Relaxed surfaces of Hf3TiN (C2/m)

Miller indices refer to the conventional cell with roughly a = 7.4 Å, b = 9.8 Å, c = 6.0 Å, beta = 125.2°. A slab's termination, or an adsorbate's site, needn't be the most stable one. Unless it was free, the lattice is the bulk crystal's, which may come from another functional.

A (11-1) slab with H added as an adsorbate (HHf12N4Ti4), relaxed in RPBE with the first 10 atoms held:
21
Lattice="6.1946 0 0 2.3464 5.8764 0 0 0 22.6461" pbc="T T F"
Hf 5.85 1.197 6.248
Ti 6.993 4.158 6.424
Hf 2.769 0.616 6.535
Hf 3.915 3.58 6.541
N 5.808 2.961 7.586
N 6.974 5.845 7.597
Hf 1.48 2.259 8.646
Hf 2.67 5.192 8.647
Ti 5.748 4.667 8.838
Hf 4.541 1.728 8.912
Hf 3.717 3.663 11.226
Ti 2.519 0.729 11.316
Hf 5.59 0.195 11.499
Hf 6.774 3.124 11.5
N 3.639 5.423 12.509
N 2.437 2.437 12.583
Hf 4.36 1.821 13.569
Ti 1.258 1.208 13.738
Hf 5.437 4.778 13.668
Hf 2.415 4.223 13.891
H 3.818 5.483 14.966

A (11-1) slab with H added as an adsorbate (HHf12N4Ti4), relaxed in RPBE with the first 10 atoms held:
21
Lattice="6.1946 0 0 2.3464 5.8764 0 0 0 22.6461" pbc="T T F"
Hf 5.85 1.197 6.248
Ti 6.993 4.158 6.424
Hf 2.769 0.616 6.535
Hf 3.915 3.58 6.541
N 5.808 2.961 7.586
N 6.974 5.845 7.597
Hf 1.48 2.259 8.646
Hf 2.67 5.192 8.647
Ti 5.748 4.667 8.838
Hf 4.541 1.728 8.912
Hf 3.74 3.666 11.246
Ti 2.553 0.74 11.329
Hf 5.643 0.23 11.463
Hf 6.807 3.171 11.517
N 2.491 2.458 12.611
N 3.662 5.441 12.55
Hf 4.383 1.786 13.63
Ti 1.268 1.254 13.707
Hf 5.472 4.777 13.652
Hf 2.374 4.286 13.875
H 4.101 3.535 14.747

A (11-1) slab with OH added as an adsorbate (HHf12N4OTi4), relaxed in RPBE with the first 10 atoms held:
22
Lattice="6.1946 0 0 2.3464 5.8764 0 0 0 22.6461" pbc="T T F"
Hf 5.85 1.197 6.248
Ti 6.993 4.158 6.424
Hf 2.769 0.616 6.535
Hf 3.915 3.58 6.541
N 5.808 2.961 7.586
N 6.974 5.845 7.597
Hf 1.48 2.259 8.646
Hf 2.67 5.192 8.647
Ti 5.748 4.667 8.838
Hf 4.541 1.728 8.912
Ti 2.551 0.758 11.335
Hf 3.746 3.666 11.254
Hf 5.655 0.253 11.425
Hf 6.822 3.163 11.524
N 2.497 2.456 12.602
N 3.649 5.465 12.557
Hf 5.466 4.748 13.605
Hf 4.393 1.788 13.668
Ti 1.297 1.271 13.753
Hf 2.441 4.282 13.907
O 5.8 0.502 14.993
H 5.855 0.625 15.958

A (11-1) slab with OH added as an adsorbate (HHf12N4OTi4), relaxed in RPBE with the first 10 atoms held:
22
Lattice="6.1946 0 0 2.3464 5.8764 0 0 0 22.6461" pbc="T T F"
Hf 5.85 1.197 6.248
Ti 6.993 4.158 6.424
Hf 2.769 0.616 6.535
Hf 3.915 3.58 6.541
N 5.808 2.961 7.586
N 6.974 5.845 7.597
Hf 1.48 2.259 8.646
Hf 2.67 5.192 8.647
Ti 5.748 4.667 8.838
Hf 4.541 1.728 8.912
Hf 3.727 3.675 11.226
Ti 2.519 0.722 11.32
Hf 5.599 0.187 11.515
Hf 6.784 3.127 11.482
N 2.445 2.438 12.548
N 3.649 5.422 12.552
Hf 4.36 1.832 13.539
Hf 5.478 4.752 13.655
Ti 1.28 1.257 13.765
Hf 2.392 4.183 13.921
O 3.746 5.509 15.144
H 3.881 5.579 16.101

A (11-1) slab with OH added as an adsorbate (HHf12N4OTi4), relaxed in RPBE with the first 10 atoms held:
22
Lattice="6.1946 0 0 2.3464 5.8764 0 0 0 22.6461" pbc="T T F"
Hf 5.85 1.197 6.248
Ti 6.993 4.158 6.424
Hf 2.769 0.616 6.535
Hf 3.915 3.58 6.541
N 5.808 2.961 7.586
N 6.974 5.845 7.597
Hf 1.48 2.259 8.646
Hf 2.67 5.192 8.647
Ti 5.748 4.667 8.838
Hf 4.541 1.728 8.912
Hf 3.734 3.69 11.238
Ti 2.527 0.726 11.307
Hf 5.604 0.216 11.493
Hf 6.799 3.159 11.498
N 3.662 5.426 12.542
N 2.465 2.454 12.573
Hf 4.335 1.829 13.574
Ti 1.293 1.206 13.696
Hf 5.471 4.755 13.74
Hf 2.377 4.251 13.918
O 6.937 4.317 15.324
H 6.931 4.716 16.208
